Relaxed structures from a DFT study of the reaction P (adatom) + Si (top layer) → P (top layer) + Si (adatom) (incorporation of an adatom) on clean Si(001)-2×1, strained by +1.5% in its plane

They can include metastable forms and reference structures, such as a clean host or a free molecule. Learned potentials proposed many of the starting structures, and made any amorphous part.

A slab (H32PSi112, net moment 1 μB), relaxed in r2SCAN+rVV10 with the first 64 atoms held:
145
Lattice="15.6054 0 0 0 15.6054 0 0 0 22.5" pbc="T T F"
H 1.951 0.807 6
H 5.852 0.807 6
H 9.753 0.807 6
H 13.655 0.807 6
H 1.951 3.094 6
H 5.852 3.094 6
H 9.753 3.094 6
H 13.655 3.094 6
H 1.951 4.708 6
H 5.852 4.708 6
H 9.753 4.708 6
H 13.655 4.708 6
H 1.951 6.996 6
H 5.852 6.996 6
H 9.753 6.996 6
H 13.655 6.996 6
H 1.951 8.61 6
H 5.852 8.61 6
H 9.753 8.61 6
H 13.655 8.61 6
H 1.951 10.897 6
H 5.852 10.897 6
H 9.753 10.897 6
H 13.655 10.897 6
H 1.951 12.511 6
H 5.852 12.511 6
H 9.753 12.511 6
H 13.655 12.511 6
H 1.951 14.798 6
H 5.852 14.798 6
H 9.753 14.798 6
H 13.655 14.798 6
Si 1.951 1.951 6.955
Si 5.852 1.951 6.955
Si 9.753 1.951 6.955
Si 13.655 1.951 6.955
Si 1.951 5.852 6.955
Si 5.852 5.852 6.955
Si 9.753 5.852 6.955
Si 13.655 5.852 6.955
Si 1.951 9.753 6.955
Si 5.852 9.753 6.955
Si 9.753 9.753 6.955
Si 13.655 9.753 6.955
Si 1.951 13.655 6.955
Si 5.852 13.655 6.955
Si 9.753 13.655 6.955
Si 13.655 13.655 6.955
Si 0 1.951 8.3
Si 3.901 1.951 8.3
Si 7.803 1.951 8.3
Si 11.704 1.951 8.3
Si 0 5.852 8.3
Si 3.901 5.852 8.3
Si 7.803 5.852 8.3
Si 11.704 5.852 8.3
Si 0 9.753 8.3
Si 3.901 9.753 8.3
Si 7.803 9.753 8.3
Si 11.704 9.753 8.3
Si 0 13.655 8.3
Si 3.901 13.655 8.3
Si 7.803 13.655 8.3
Si 11.704 13.655 8.3
Si 15.555 0.001 9.635
Si 3.957 3.9 9.639
Si 3.909 7.799 9.63
Si 7.75 7.799 9.636
Si 11.739 7.8 9.623
Si 15.56 7.793 9.622
Si 3.958 11.707 9.636
Si 7.767 11.712 9.628
Si 11.755 11.706 9.637
Si 15.592 11.708 9.64
Si 7.795 3.907 9.657
Si 11.746 3.905 9.66
Si 15.57 3.909 9.662
Si 3.937 15.599 9.657
Si 7.759 15.601 9.656
Si 11.715 15.602 9.651
Si 1.929 -0.001 10.881
Si 1.975 3.902 10.883
Si 9.778 3.924 10.937
Si 1.92 7.798 10.879
Si 9.752 7.793 10.853
Si 1.982 11.705 10.882
Si 9.758 11.725 10.853
Si 9.733 15.597 10.926
Si 13.653 7.777 11.047
Si 13.636 0.011 11.075
Si 5.874 3.891 11.086
Si 13.649 3.93 11.129
Si 5.812 7.79 11.055
Si 5.868 11.705 11.081
Si 13.679 11.708 11.073
Si 5.852 15.581 11.122
Si 9.713 9.763 12.082
Si 1.949 1.95 12.187
Si 9.73 1.957 12.226
Si 1.938 5.851 12.192
Si 9.769 5.899 12.224
Si 1.946 9.75 12.183
Si 9.741 13.622 12.219
Si 1.965 13.655 12.19
Si 5.811 9.734 12.434
Si 13.696 9.718 12.403
Si 5.851 1.943 12.498
Si 13.665 1.953 12.489
Si 5.822 5.855 12.461
Si 13.613 5.904 12.547
Si 5.89 13.615 12.539
Si 13.689 13.666 12.467
Si 11.586 9.754 13.482
Si 7.901 5.963 13.636
Si 7.896 9.651 13.562
Si 0.122 1.846 13.719
Si 7.908 1.882 13.741
Si 3.779 2.048 13.714
Si 11.599 2.026 13.714
Si 3.773 5.747 13.715
Si 0.106 5.969 13.725
Si 0.112 9.64 13.703
Si 3.777 9.848 13.706
Si 3.796 13.54 13.728
Si 11.623 13.657 13.689
Si 0.133 13.763 13.716
Si 11.526 6.032 13.836
Si 7.988 13.596 13.798
Si 0.986 3.909 14.437
Si 2.899 7.8 14.44
Si 0.987 11.696 14.428
Si 2.912 15.595 14.444
Si 10.664 0.026 14.496
Si 8.577 3.951 14.665
Si 11.075 11.63 14.729
Si 10.861 3.987 14.787
P 8.318 7.838 14.892
Si 10.629 8.081 14.91
Si 8.567 11.481 14.895
Si 0.682 -0.001 15.137
Si 3.213 3.898 15.125
Si 0.672 7.81 15.141
Si 3.213 11.689 15.127
Si 8.45 15.569 15.072
Si 10.071 10.339 16.378
